Relaxed point defects in Ta3N5 (Cmcm)

Each is one defect in a periodic cell, named by the atoms that it adds and removes. Nearby atoms may have rearranged, and its site needn't be the most stable one. Unless it was free, the lattice is the bulk crystal's, which may come from another functional.

One interstitial Cu atom (CuN50Ta30, charge +3), loosely relaxed in r2SCAN:
81
Lattice="0 -10.2603 0 0 0 10.2961 -9.6818 -5.1302 0" pbc="T T T"
Ta -7.841 -11.663 0.566
Ta -3.777 -11.654 0.564
Ta -9.656 -6.482 0.626
Ta -5.809 -6.488 0.614
Ta -1.96 -6.477 0.614
N -7.739 -7.096 0.777
N -3.885 -7.09 0.77
N -0.038 -7.077 0.757
N -1.903 -1.955 0.763
N -5.805 -11.816 0.92
N -5.807 -4.547 1.131
N -9.666 -14.891 1.213
N -7.662 -9.772 1.228
N -3.953 -9.764 1.231
N -1.956 -4.632 1.217
Cu -5.811 -9.94 1.513
N -5.813 -7.762 2.496
N -7.753 -12.716 2.552
Ta 0 -8.261 2.584
Ta -7.823 -8.198 2.626
Ta -3.81 -8.2 2.622
N -1.912 -7.554 2.578
Ta -5.82 -3.134 2.617
Ta -1.963 -3.128 2.585
N -3.871 -2.45 2.559
N -0.031 -2.413 2.585
N -7.759 -9.776 3.908
N -3.858 -9.775 3.908
N -0.017 -9.772 3.932
N -5.811 -4.665 3.907
N -1.928 -4.644 3.933
N -9.68 -12.23 4.394
N -5.813 -12.245 4.378
N -7.741 -7.083 4.37
N -3.883 -7.085 4.371
N -1.944 -1.97 4.397
Ta -7.758 -11.636 4.514
Ta -3.862 -11.637 4.515
Ta -1.916 -6.487 4.54
Ta -0.024 -1.358 4.541
Ta -5.81 -6.495 4.573
Ta -3.861 -8.894 5.749
Ta -9.679 -14.016 5.769
Ta -7.756 -8.893 5.753
Ta -1.936 -3.754 5.77
Ta -5.808 -3.735 5.758
N -7.74 -13.411 5.907
N -9.679 -8.279 5.909
N -5.807 -8.292 5.905
N -1.934 -8.283 5.916
N -3.872 -3.151 5.908
N -7.738 -10.737 6.351
N -3.883 -10.737 6.353
N -5.808 -5.619 6.354
N -1.924 -5.61 6.374
N -0.004 -0.479 6.378
N -9.665 -12.951 7.734
N -5.805 -12.941 7.701
Ta -7.737 -12.242 7.696
Ta -3.856 -12.24 7.697
N -7.748 -7.846 7.723
N -3.867 -7.842 7.722
Ta -5.797 -7.173 7.689
Ta -1.901 -7.133 7.711
N -1.945 -2.689 7.734
Ta -0.015 -1.999 7.713
N -7.841 -10.71 9.047
N -5.814 -5.628 9.026
N -3.769 -10.704 9.051
N -9.644 -5.606 9.069
N -1.975 -5.602 9.065
N -1.924 -8.289 9.547
N -5.809 -8.237 9.55
N -7.702 -13.362 9.587
Ta -7.781 -8.849 9.583
Ta -3.847 -8.841 9.589
Ta -5.811 -3.826 9.553
N -0.011 -3.165 9.551
N -3.911 -3.097 9.582
Ta -9.68 -14.021 9.666
Ta -1.946 -3.76 9.674

One interstitial Cu atom (CuN50Ta30, charge +2, atomic moments summing to 0.8 μB), loosely relaxed in r2SCAN:
81
Lattice="0 -10.2603 0 0 0 10.2961 -9.6818 -5.1302 0" pbc="T T T"
Ta -7.827 -11.69 0.572
Ta -3.793 -11.686 0.571
Ta -9.659 -6.498 0.624
Ta -5.809 -6.495 0.627
Ta -1.958 -6.497 0.62
N -5.81 -12.054 0.818
N -7.74 -7.117 0.764
N -3.886 -7.114 0.762
N -0.038 -7.109 0.759
N -1.906 -1.982 0.761
N -9.674 -14.909 1.22
N -7.694 -9.788 1.237
N -3.94 -9.787 1.239
N -5.808 -4.598 1.178
N -1.951 -4.649 1.221
Cu -5.819 -10.086 1.468
N -7.754 -12.707 2.558
Ta -0.009 -8.26 2.585
Ta -7.793 -8.199 2.617
Ta -3.848 -8.201 2.612
N -5.815 -7.585 2.562
N -1.932 -7.56 2.578
Ta -5.82 -3.132 2.604
Ta -1.953 -3.129 2.584
N -3.873 -2.443 2.562
N -0.016 -2.42 2.581
N -7.733 -9.774 3.911
N -3.879 -9.774 3.912
N -0.009 -9.781 3.929
N -5.809 -4.656 3.92
N -1.925 -4.651 3.928
N -5.814 -12.234 4.378
N -7.75 -7.093 4.393
N -3.877 -7.092 4.392
N -0.001 -7.103 4.386
N -1.944 -1.974 4.389
Ta -7.755 -11.633 4.52
Ta -3.867 -11.634 4.521
Ta -1.925 -6.495 4.538
Ta -0.017 -1.367 4.538
Ta -5.81 -6.496 4.554
Ta -7.752 -8.893 5.764
Ta -3.87 -8.893 5.76
Ta -0.002 -8.893 5.769
Ta -5.812 -3.751 5.765
Ta -1.937 -3.762 5.769
N -7.745 -13.417 5.905
N -5.808 -8.29 5.911
N -1.937 -8.293 5.913
N -3.874 -3.158 5.906
N 0.001 -3.161 5.909
N -7.753 -10.743 6.359
N -3.88 -10.743 6.36
N -5.815 -5.613 6.373
N -1.937 -5.615 6.375
N -0.009 -0.483 6.377
N -9.676 -12.963 7.73
N -5.808 -12.948 7.716
Ta -7.742 -12.265 7.701
Ta -3.861 -12.266 7.7
N -7.747 -7.844 7.725
N -3.871 -7.839 7.726
Ta -5.802 -7.159 7.704
Ta -1.914 -7.145 7.712
N -1.94 -2.702 7.727
Ta -0.009 -2.014 7.714
N -7.804 -10.736 9.061
N -3.813 -10.734 9.063
N -9.667 -5.621 9.07
N -5.816 -5.613 9.051
N -1.954 -5.62 9.07
N -5.811 -8.27 9.545
N -1.937 -8.302 9.539
N -0.004 -3.172 9.54
N -7.736 -13.401 9.559
Ta -7.775 -8.872 9.612
Ta -3.856 -8.87 9.613
Ta -5.816 -3.798 9.616
N -3.885 -3.141 9.556
Ta -0.011 -8.908 9.668
Ta -1.939 -3.776 9.671

One interstitial Cu atom (CuN100Ta60, charge +1), loosely relaxed in r2SCAN:
161
Lattice="5.8091 -5.1302 10.2961 5.8091 -5.1302 -10.2961 13.5545 5.1302 0" pbc="T T T"
Ta 15.493 -1.369 -9.679
N 13.555 -1.964 -9.538
N 5.816 -4.648 -9.074
Ta 9.682 -3.104 -7.722
Ta 13.55 -3.107 -7.724
N 11.621 -2.417 -7.724
N 15.492 -2.426 -7.725
N 5.808 -4.644 -6.374
N 9.683 -4.636 -6.372
N 13.555 -4.641 -6.373
N 15.495 0.485 -6.376
N 9.683 -1.962 -5.909
N 13.555 -1.966 -5.91
N 17.425 -1.967 -5.91
N 21.296 -1.96 -5.901
Ta 9.682 -6.482 -5.756
Ta 7.746 -1.367 -5.767
Ta 11.619 -1.367 -5.765
Ta 15.49 -1.367 -5.769
Ta 19.355 -1.361 -5.763
Ta 5.809 -3.756 -4.536
Ta 9.68 -3.753 -4.528
Ta 13.552 -3.756 -4.531
Ta 17.428 -3.758 -4.532
Ta 15.492 1.372 -4.537
N 3.873 -3.156 -4.389
N 7.743 -3.154 -4.387
N 15.491 -3.154 -4.386
N 19.366 -3.156 -4.385
N 11.617 -3.15 -4.389
N 13.556 1.978 -4.396
N 9.683 -5.602 -3.915
N 13.559 -5.607 -3.922
N 7.749 -0.477 -3.923
N 11.621 -0.474 -3.925
N 15.492 -0.479 -3.926
N 19.357 -0.477 -3.923
N 11.622 -7.83 -2.576
Ta 9.69 -7.145 -2.574
Ta 13.562 -7.148 -2.578
N 5.809 -2.7 -2.57
N 9.679 -2.692 -2.573
N 13.551 -2.699 -2.573
N 17.427 -2.686 -2.573
N 21.303 -2.701 -2.575
Ta 3.875 -2.008 -2.583
Ta 7.754 -2.007 -2.578
Ta 11.62 -2.011 -2.576
Ta 15.488 -2.011 -2.584
Ta 19.372 -2.012 -2.584
N 11.618 2.43 -2.577
N 15.487 2.429 -2.573
Ta 13.551 3.119 -2.581
N 9.692 -5.613 -1.224
N 13.553 -5.614 -1.229
N 17.432 -5.603 -1.233
N 21.31 -5.616 -1.232
N 3.878 -0.476 -1.23
N 7.739 -0.478 -1.224
N 11.61 -0.48 -1.225
N 15.447 -0.477 -1.228
N 19.411 -0.478 -1.227
N 9.692 -8.292 -0.766
N 13.561 -8.287 -0.763
N 3.871 -3.162 -0.778
N 7.741 -3.162 -0.761
N 11.61 -3.16 -0.766
N 15.486 -3.156 -0.755
N 19.37 -3.156 -0.756
N 9.68 1.972 -0.764
N 13.554 1.966 -0.763
Ta 5.818 -3.746 -0.655
Ta 15.477 1.383 -0.655
Ta 11.628 -8.892 -0.622
Ta 9.68 -3.763 -0.621
Ta 13.537 -3.769 -0.627
Ta 17.428 -3.766 -0.643
Ta 21.319 -3.77 -0.628
Ta 7.742 1.375 -0.62
Ta 11.611 1.369 -0.619
Ta 9.704 -6.497 0.618
Ta 13.562 -6.498 0.618
Ta 17.431 -6.494 0.62
Ta 3.872 -1.355 0.614
Ta 7.739 -1.363 0.618
Ta 11.597 -1.364 0.617
Ta 15.441 -1.424 0.584
Ta 19.414 -1.422 0.582
Ta 13.555 3.764 0.616
N 11.627 -7.103 0.759
N 15.497 -7.092 0.758
N 5.804 -1.984 0.754
N 9.671 -1.969 0.757
N 13.527 -1.974 0.757
N 21.326 -1.975 0.757
N 17.427 -1.903 0.763
N 15.493 3.147 0.753
N 11.621 3.16 0.757
N 5.777 -4.656 1.242
N 9.683 -4.645 1.224
N 13.546 -4.646 1.219
N 17.429 -4.623 1.202
N 21.307 -4.647 1.218
N 3.875 0.49 1.224
N 7.734 0.486 1.224
N 11.609 0.486 1.225
N 15.511 0.474 1.241
Cu 17.421 0.162 1.438
Ta 11.621 -8.242 2.572
N 9.69 -7.559 2.574
N 13.559 -7.555 2.573
Ta 5.812 -3.072 2.595
Ta 9.677 -3.11 2.574
Ta 13.543 -3.118 2.577
Ta 17.424 -3.121 2.586
Ta 21.307 -3.118 2.575
N 3.873 -2.366 2.588
N 7.744 -2.42 2.575
N 11.612 -2.428 2.573
N 15.486 -2.439 2.557
N 19.371 -2.437 2.56
Ta 11.612 2.022 2.572
Ta 15.481 2.058 2.595
N 13.555 2.71 2.575
N 5.797 -4.635 3.917
N 9.682 -4.644 3.92
N 13.549 -4.645 3.922
N 17.429 -4.641 3.918
N 11.619 0.489 3.922
N 15.504 0.496 3.918
N 11.62 -7.098 4.385
N 5.812 -1.96 4.395
N 9.683 -1.966 4.386
N 13.555 -1.964 4.381
N 17.427 -1.959 4.374
N 21.301 -1.965 4.382
Ta 9.685 -6.495 4.524
Ta 7.752 -1.359 4.535
Ta 11.617 -1.362 4.527
Ta 15.486 -1.361 4.526
Ta 19.369 -1.362 4.522
Ta 5.811 -3.756 5.77
Ta 9.683 -3.757 5.762
Ta 13.557 -3.757 5.763
Ta 17.43 -3.756 5.766
Ta 15.496 1.374 5.77
N 3.876 -3.152 5.909
N 7.748 -3.158 5.906
N 11.621 -3.156 5.903
N 15.494 -3.153 5.899
N 9.685 -5.61 6.369
N 11.619 -0.478 6.371
N 15.487 -0.481 6.365
N 19.368 -0.481 6.366
N 9.686 -2.697 7.718
N 13.555 -2.699 7.718
Ta 11.623 -2.017 7.713
Ta 15.493 -2.019 7.716
N 19.371 -0.484 9.068
N 11.62 -3.141 9.535
Ta 9.686 -3.754 9.673

One interstitial Zn atom (N100Ta60Zn, charge +2), loosely relaxed in r2SCAN:
161
Lattice="5.8091 -5.1302 10.2961 5.8091 -5.1302 -10.2961 13.5545 5.1302 0" pbc="T T T"
Ta 15.483 -1.369 -9.68
N 13.552 -1.976 -9.54
N 5.801 -4.647 -9.072
Ta 9.674 -3.11 -7.723
Ta 13.545 -3.113 -7.723
N 11.615 -2.425 -7.723
N 15.481 -2.421 -7.722
N 5.802 -4.647 -6.372
N 9.678 -4.646 -6.374
N 13.557 -4.646 -6.373
N 15.489 0.485 -6.369
N 9.679 -1.975 -5.906
N 13.551 -1.977 -5.904
N 17.418 -1.969 -5.906
N 21.289 -1.971 -5.914
Ta 9.679 -6.487 -5.756
Ta 7.744 -1.369 -5.766
Ta 11.614 -1.384 -5.758
Ta 15.482 -1.369 -5.764
Ta 19.339 -1.36 -5.756
Ta 5.808 -3.757 -4.534
Ta 9.679 -3.755 -4.527
Ta 13.554 -3.76 -4.527
Ta 17.426 -3.762 -4.529
Ta 15.498 1.366 -4.532
N 3.871 -3.157 -4.387
N 7.742 -3.158 -4.383
N 11.618 -3.157 -4.381
N 15.49 -3.157 -4.381
N 19.368 -3.164 -4.395
N 13.555 1.986 -4.396
N 9.68 -5.609 -3.921
N 13.558 -5.615 -3.921
N 7.747 -0.484 -3.919
N 11.62 -0.482 -3.913
N 15.492 -0.479 -3.918
N 19.352 -0.482 -3.919
N 11.615 -7.846 -2.587
Ta 9.684 -7.143 -2.569
Ta 13.562 -7.15 -2.576
N 5.806 -2.715 -2.561
N 9.68 -2.701 -2.568
N 13.557 -2.705 -2.571
N 17.432 -2.691 -2.572
N 21.302 -2.716 -2.586
Ta 3.876 -2.012 -2.579
Ta 7.753 -2.019 -2.572
Ta 11.623 -2.02 -2.564
Ta 15.489 -2.014 -2.583
Ta 19.369 -2.014 -2.584
N 11.622 2.439 -2.577
N 15.493 2.414 -2.562
Ta 13.559 3.116 -2.565
N 9.689 -5.614 -1.225
N 13.557 -5.615 -1.23
N 17.43 -5.611 -1.237
N 21.302 -5.61 -1.231
N 3.873 -0.478 -1.227
N 7.749 -0.485 -1.227
N 11.617 -0.483 -1.223
N 15.43 -0.475 -1.216
N 19.432 -0.475 -1.218
N 9.68 -8.288 -0.76
N 13.55 -8.288 -0.765
N 11.622 -3.162 -0.757
N 3.871 -3.148 -0.761
N 19.363 -3.143 -0.751
N 9.68 1.974 -0.767
N 13.558 1.966 -0.753
N 7.74 -3.168 -0.747
N 15.499 -3.145 -0.749
Ta 11.616 -8.888 -0.616
Ta 9.683 -3.762 -0.619
Ta 13.552 -3.769 -0.622
Ta 17.43 -3.775 -0.628
Ta 21.307 -3.764 -0.617
Ta 5.8 -3.749 -0.637
Ta 7.744 1.37 -0.622
Ta 11.615 1.368 -0.621
Ta 15.5 1.379 -0.636
Ta 9.689 -6.496 0.623
Ta 13.554 -6.5 0.618
Ta 17.425 -6.512 0.61
Ta 3.872 -1.357 0.609
Ta 7.763 -1.359 0.608
Ta 11.618 -1.365 0.619
Ta 15.481 -1.395 0.593
Ta 19.377 -1.394 0.593
Ta 13.531 3.77 0.608
N 11.62 -7.105 0.759
N 15.489 -7.104 0.757
N 5.816 -1.972 0.764
N 9.686 -1.97 0.759
N 13.556 -1.958 0.765
N 17.429 -1.957 0.789
N 21.303 -1.958 0.766
N 11.609 3.161 0.758
N 15.48 3.159 0.766
N 17.429 -4.656 1.212
N 9.69 -4.646 1.225
N 13.555 -4.646 1.221
N 21.296 -4.645 1.22
N 3.868 0.485 1.225
N 7.747 0.484 1.224
N 11.607 0.487 1.224
N 5.586 -4.653 1.259
N 15.709 0.477 1.26
Zn 17.423 0.094 2.549
Ta 11.614 -8.241 2.573
N 9.681 -7.559 2.574
N 13.552 -7.556 2.574
Ta 17.427 -3.167 2.576
Ta 9.702 -3.115 2.573
Ta 13.558 -3.12 2.574
Ta 21.298 -3.116 2.574
Ta 5.84 -3.028 2.575
N 3.871 -2.402 2.573
N 7.764 -2.436 2.574
N 11.626 -2.43 2.574
N 15.496 -2.447 2.575
N 19.362 -2.445 2.575
Ta 11.589 2.016 2.573
Ta 15.452 2.103 2.575
N 13.531 2.696 2.574
N 5.588 -4.654 3.887
N 17.43 -4.66 3.936
N 9.691 -4.646 3.923
N 13.556 -4.647 3.927
N 11.609 0.486 3.924
N 15.713 0.477 3.885
N 11.619 -7.105 4.388
N 5.815 -1.971 4.383
N 9.686 -1.969 4.389
N 13.556 -1.957 4.382
N 17.429 -1.964 4.366
N 21.302 -1.958 4.382
Ta 9.687 -6.496 4.526
Ta 7.763 -1.359 4.54
Ta 11.618 -1.365 4.529
Ta 15.482 -1.393 4.552
Ta 19.374 -1.393 4.552
Ta 5.801 -3.75 5.783
Ta 9.684 -3.762 5.765
Ta 13.553 -3.768 5.768
Ta 17.431 -3.773 5.776
Ta 15.502 1.378 5.781
N 7.741 -3.168 5.895
N 11.623 -3.162 5.905
N 3.872 -3.148 5.909
N 15.498 -3.146 5.898
N 9.688 -5.614 6.373
N 11.617 -0.482 6.371
N 15.429 -0.475 6.363
N 19.429 -0.476 6.365
N 9.68 -2.701 7.716
N 13.557 -2.704 7.719
Ta 11.622 -2.02 7.711
Ta 15.489 -2.015 7.729
N 19.354 -0.482 9.067
N 11.617 -3.154 9.53
Ta 9.678 -3.755 9.674

One interstitial C atom (CN50Ta30, charge +2), loosely relaxed in r2SCAN:
81
Lattice="0 -10.2603 0 0 0 10.2961 -9.6818 -5.1302 0" pbc="T T T"
Ta -7.813 -11.638 0.578
Ta -3.84 -11.639 0.575
Ta -1.964 -6.501 0.627
Ta -0.009 -1.368 0.629
N -5.83 -12.207 0.717
N -0.038 -7.116 0.728
Ta -5.826 -6.598 0.692
N -1.941 -1.985 0.73
N -7.762 -7.108 0.807
N -3.899 -7.103 0.815
N -7.88 -9.808 1.183
N -3.791 -9.809 1.181
N -0.015 -9.775 1.222
N -1.969 -4.646 1.22
N -5.846 -4.591 1.387
Ta -5.839 -13.05 2.564
N -7.791 -12.606 2.567
Ta -7.799 -8.346 2.566
Ta -3.886 -8.348 2.564
Ta -0.05 -8.232 2.567
N -5.835 -8.046 2.572
N -1.926 -7.555 2.567
C -5.829 -5.258 2.56
Ta -1.948 -3.103 2.567
N -3.874 -2.358 2.568
N -0.055 -2.422 2.566
N -5.828 -4.601 3.737
N -0.014 -9.777 3.916
N -1.961 -4.648 3.916
N -7.88 -9.809 3.951
N -3.777 -9.809 3.95
N -7.766 -7.11 4.326
N -3.899 -7.106 4.32
N -5.832 -12.212 4.416
N -0.038 -7.118 4.404
Ta -5.828 -6.601 4.437
N -1.945 -1.989 4.404
Ta -1.967 -6.503 4.511
Ta -0.011 -1.37 4.508
Ta -7.814 -11.637 4.558
Ta -3.845 -11.634 4.559
Ta -7.771 -8.897 5.765
Ta -3.895 -8.901 5.766
Ta -0.045 -8.901 5.754
N -5.829 -8.243 5.844
Ta -1.934 -3.773 5.752
N -7.768 -13.429 5.905
N -1.973 -8.293 5.915
Ta -5.831 -3.719 5.866
N -3.889 -3.171 5.909
N -0.005 -3.163 5.916
N -5.834 -5.609 6.266
N -7.747 -10.742 6.391
N -3.925 -10.743 6.392
N -1.967 -5.618 6.361
N -0.013 -0.486 6.359
N -5.831 -13.066 7.714
Ta -7.822 -12.272 7.715
Ta -3.819 -12.275 7.718
N -7.728 -7.818 7.714
N -3.928 -7.82 7.712
N -0.033 -7.805 7.719
Ta -9.668 -7.134 7.717
Ta -5.821 -7.088 7.711
Ta -1.974 -7.136 7.716
N -1.94 -2.668 7.717
N -7.744 -10.74 9.039
N -3.911 -10.739 9.04
N -1.96 -5.617 9.069
N -0.01 -0.486 9.07
N -5.827 -5.609 9.158
N -7.768 -13.43 9.531
N -1.974 -8.291 9.52
N -3.891 -3.172 9.526
N -0.004 -3.162 9.518
N -5.829 -8.24 9.583
Ta -5.834 -3.72 9.56
Ta -7.771 -8.894 9.664
Ta -3.898 -8.894 9.661
Ta -0.047 -8.901 9.674
Ta -1.937 -3.773 9.675

One interstitial C atom (CN50Ta30, charge +4), loosely relaxed in r2SCAN:
81
Lattice="0 -10.2603 0 0 0 10.2961 -9.6818 -5.1302 0" pbc="T T T"
Ta 0.001 -1.284 0.473
Ta -7.726 -11.657 0.611
Ta -3.888 -11.6 0.606
Ta -5.794 -6.466 0.603
Ta -1.952 -6.522 0.613
N -5.797 -12.215 0.745
N -3.887 -7.083 0.745
N -0.003 -7.093 0.74
N -7.812 -7.072 0.899
N -1.871 -1.941 0.901
N -9.676 -14.89 1.186
N -7.543 -9.791 1.225
N -3.863 -9.76 1.208
N -2.117 -4.66 1.229
N -5.814 -4.632 1.209
N -7.764 -12.669 2.543
Ta -7.572 -8.267 2.483
Ta -0.004 -8.267 2.549
Ta -2.11 -3.132 2.488
Ta -3.83 -8.245 2.564
N -5.748 -7.566 2.579
N -1.92 -7.538 2.555
Ta -5.86 -3.116 2.56
N -3.932 -2.436 2.566
N -9.678 -8.145 2.869
C -9.68 -9.329 3.57
N -9.673 -14.967 3.892
N -8.451 -9.821 3.892
N -3.842 -9.761 3.923
N -1.237 -4.683 3.9
N -5.831 -4.632 3.923
N -9.677 -12.341 4.382
N -5.826 -12.182 4.354
N -7.735 -7.188 4.378
N -3.853 -7.051 4.365
N -1.945 -2.053 4.369
Ta -3.872 -11.613 4.532
Ta -5.803 -6.484 4.531
Ta -7.769 -11.707 4.576
Ta -1.901 -6.583 4.568
Ta -9.679 -6.504 4.588
Ta -9.679 -14.013 5.75
Ta -3.877 -8.875 5.758
Ta -5.803 -3.751 5.754
N -7.749 -13.359 5.878
Ta -7.741 -8.797 5.894
N -5.792 -8.277 5.894
N -1.921 -8.231 5.875
Ta -1.945 -3.676 5.89
N -3.883 -3.144 5.889
N -9.68 -8.269 5.993
N -7.596 -10.701 6.301
N -2.079 -5.574 6.302
N -3.848 -10.722 6.365
N -5.832 -5.591 6.367
N -0.001 -0.491 6.364
N -9.675 -12.935 7.698
N -5.809 -12.926 7.714
Ta -7.723 -12.212 7.719
Ta -3.899 -12.234 7.724
N -7.73 -7.841 7.711
N -3.861 -7.791 7.708
Ta -9.677 -7.147 7.722
Ta -5.76 -7.107 7.721
Ta -1.933 -7.085 7.719
N -1.948 -2.711 7.711
N -0.006 -0.433 9.039
N -7.823 -10.708 9.056
N -3.867 -10.721 9.069
N -5.818 -5.592 9.07
N -1.866 -5.579 9.057
N -7.73 -13.365 9.52
N -9.68 -8.265 9.535
N -5.827 -8.256 9.531
N -1.948 -8.238 9.514
N -3.849 -3.125 9.541
Ta -0.001 -8.788 9.645
Ta -7.742 -8.899 9.684
Ta -3.89 -8.861 9.667
Ta -1.939 -3.768 9.685
Ta -5.792 -3.731 9.663

One interstitial C atom (CN50Ta30), loosely relaxed in r2SCAN:
81
Lattice="0 -10.2603 0 0 0 10.2961 -9.6818 -5.1302 0" pbc="T T T"
Ta -7.795 -11.62 0.575
Ta -3.878 -11.649 0.614
Ta -1.962 -6.504 0.613
Ta -0.016 -1.37 0.617
N -5.848 -12.193 0.742
N -0.035 -7.118 0.719
N -1.951 -1.988 0.736
N -7.779 -7.111 0.771
N -3.891 -7.12 0.803
Ta -5.831 -6.525 0.763
N -7.859 -9.789 1.199
N -3.817 -9.808 1.207
N -0.03 -9.778 1.216
N -1.96 -4.653 1.216
N -5.504 -4.63 1.28
C -6.296 -4.987 2.532
Ta -5.949 -13.208 2.559
N -7.828 -12.55 2.566
Ta -7.819 -8.299 2.567
Ta -3.874 -8.311 2.562
Ta -0.041 -8.245 2.564
N -5.828 -7.859 2.572
N -1.921 -7.561 2.567
Ta -1.984 -3.111 2.564
N -3.882 -2.371 2.569
N -0.049 -2.424 2.567
N -5.582 -4.672 3.834
N -7.861 -9.789 3.938
N -3.81 -9.808 3.933
N -0.029 -9.78 3.918
N -1.956 -4.656 3.916
N -3.884 -7.129 4.339
N -5.85 -12.205 4.387
N -7.776 -7.113 4.359
N -0.034 -7.121 4.413
Ta -5.826 -6.567 4.436
N -1.95 -1.991 4.397
Ta -3.882 -11.653 4.513
Ta -1.96 -6.505 4.523
Ta -0.019 -1.371 4.516
Ta -7.797 -11.622 4.556
Ta -7.761 -8.889 5.768
Ta -3.895 -8.909 5.756
Ta -0.02 -8.899 5.761
Ta -5.803 -3.781 5.754
Ta -1.946 -3.771 5.754
N -7.75 -13.44 5.898
N -5.823 -8.26 5.852
N -1.962 -8.307 5.922
N -3.885 -3.168 5.901
N -0.011 -3.171 5.917
N -5.863 -5.631 6.315
N -3.933 -10.75 6.373
N -7.717 -10.742 6.388
N -1.964 -5.623 6.366
N -0.008 -0.491 6.364
N -5.814 -13.051 7.708
Ta -7.747 -12.297 7.717
Ta -3.867 -12.278 7.71
N -7.742 -7.839 7.716
N -3.913 -7.83 7.718
N -0.009 -7.819 7.717
Ta -1.958 -7.158 7.718
Ta -5.821 -7.112 7.73
N -1.951 -2.683 7.71
Ta -0.003 -2.02 7.717
N -7.734 -10.738 9.039
N -3.925 -10.745 9.055
N -5.863 -5.63 9.13
N -1.964 -5.62 9.063
N -0.011 -0.487 9.063
N -7.747 -13.441 9.533
N -1.965 -8.303 9.517
N -3.88 -3.157 9.518
N -0.015 -3.165 9.515
N -5.827 -8.26 9.586
Ta -5.798 -3.776 9.648
Ta -7.759 -8.88 9.668
Ta -3.906 -8.9 9.673
Ta -0.025 -8.895 9.665
Ta -1.949 -3.767 9.671

One interstitial C atom (CN50Ta30, charge +3, atomic moments summing to 0.7 μB), loosely relaxed in r2SCAN:
81
Lattice="0 -10.2603 0 0 0 10.2961 -9.6818 -5.1302 0" pbc="T T T"
Ta -7.811 -11.634 0.587
Ta -3.846 -11.635 0.584
Ta -5.826 -6.673 0.561
Ta -1.959 -6.497 0.617
Ta -0.016 -1.367 0.622
N -5.832 -12.241 0.715
N -0.034 -7.112 0.737
N -1.948 -1.978 0.737
N -7.769 -7.11 0.785
N -3.892 -7.108 0.786
N -7.821 -9.797 1.195
N -3.844 -9.798 1.194
N -0.013 -9.776 1.22
N -1.976 -4.646 1.22
N -5.83 -4.643 1.381
Ta -5.839 -13.084 2.562
N -7.783 -12.612 2.566
Ta -7.82 -8.311 2.567
Ta -3.862 -8.314 2.565
Ta -0.045 -8.236 2.566
N -5.834 -7.842 2.57
N -1.937 -7.564 2.567
C -5.822 -5.211 2.572
Ta -1.955 -3.106 2.567
N -3.883 -2.365 2.567
N -0.048 -2.435 2.566
N -5.837 -4.643 3.763
N -7.822 -9.797 3.939
N -3.832 -9.797 3.939
N -0.003 -9.777 3.914
N -1.968 -4.647 3.916
N -7.772 -7.113 4.35
N -3.892 -7.108 4.346
N -5.833 -12.24 4.414
N -0.032 -7.114 4.394
N -1.951 -1.981 4.394
Ta -7.809 -11.633 4.549
Ta -1.96 -6.499 4.517
Ta -0.018 -1.366 4.514
Ta -3.851 -11.632 4.55
Ta -5.828 -6.672 4.565
Ta -7.798 -8.903 5.771
Ta -3.866 -8.906 5.773
Ta -0.034 -8.903 5.752
Ta -1.945 -3.773 5.752
N -7.765 -13.428 5.905
N -5.828 -8.255 5.866
N -1.962 -8.298 5.913
Ta -5.831 -3.705 5.878
N -3.893 -3.168 5.908
N -0.014 -3.168 5.913
N -5.831 -5.601 6.3
N -7.767 -10.745 6.384
N -3.903 -10.746 6.385
N -1.967 -5.618 6.36
N -0.019 -0.488 6.359
N -5.831 -13.049 7.715
Ta -7.835 -12.269 7.716
Ta -3.81 -12.273 7.716
N -7.735 -7.817 7.714
N -3.921 -7.818 7.713
N -0.033 -7.809 7.716
Ta -9.673 -7.128 7.717
Ta -5.822 -7.094 7.711
Ta -1.967 -7.132 7.715
N -1.94 -2.674 7.716
N -7.769 -10.744 9.044
N -3.891 -10.744 9.045
N -5.83 -5.6 9.128
N -1.959 -5.618 9.068
N -0.008 -0.487 9.07
N -7.767 -13.429 9.531
N -1.965 -8.298 9.519
Ta -5.835 -3.701 9.541
N -3.893 -3.17 9.526
N -0.016 -3.167 9.521
N -5.83 -8.254 9.561
Ta -7.802 -8.902 9.658
Ta -3.869 -8.902 9.656
Ta -0.038 -8.902 9.675
Ta -1.948 -3.774 9.676
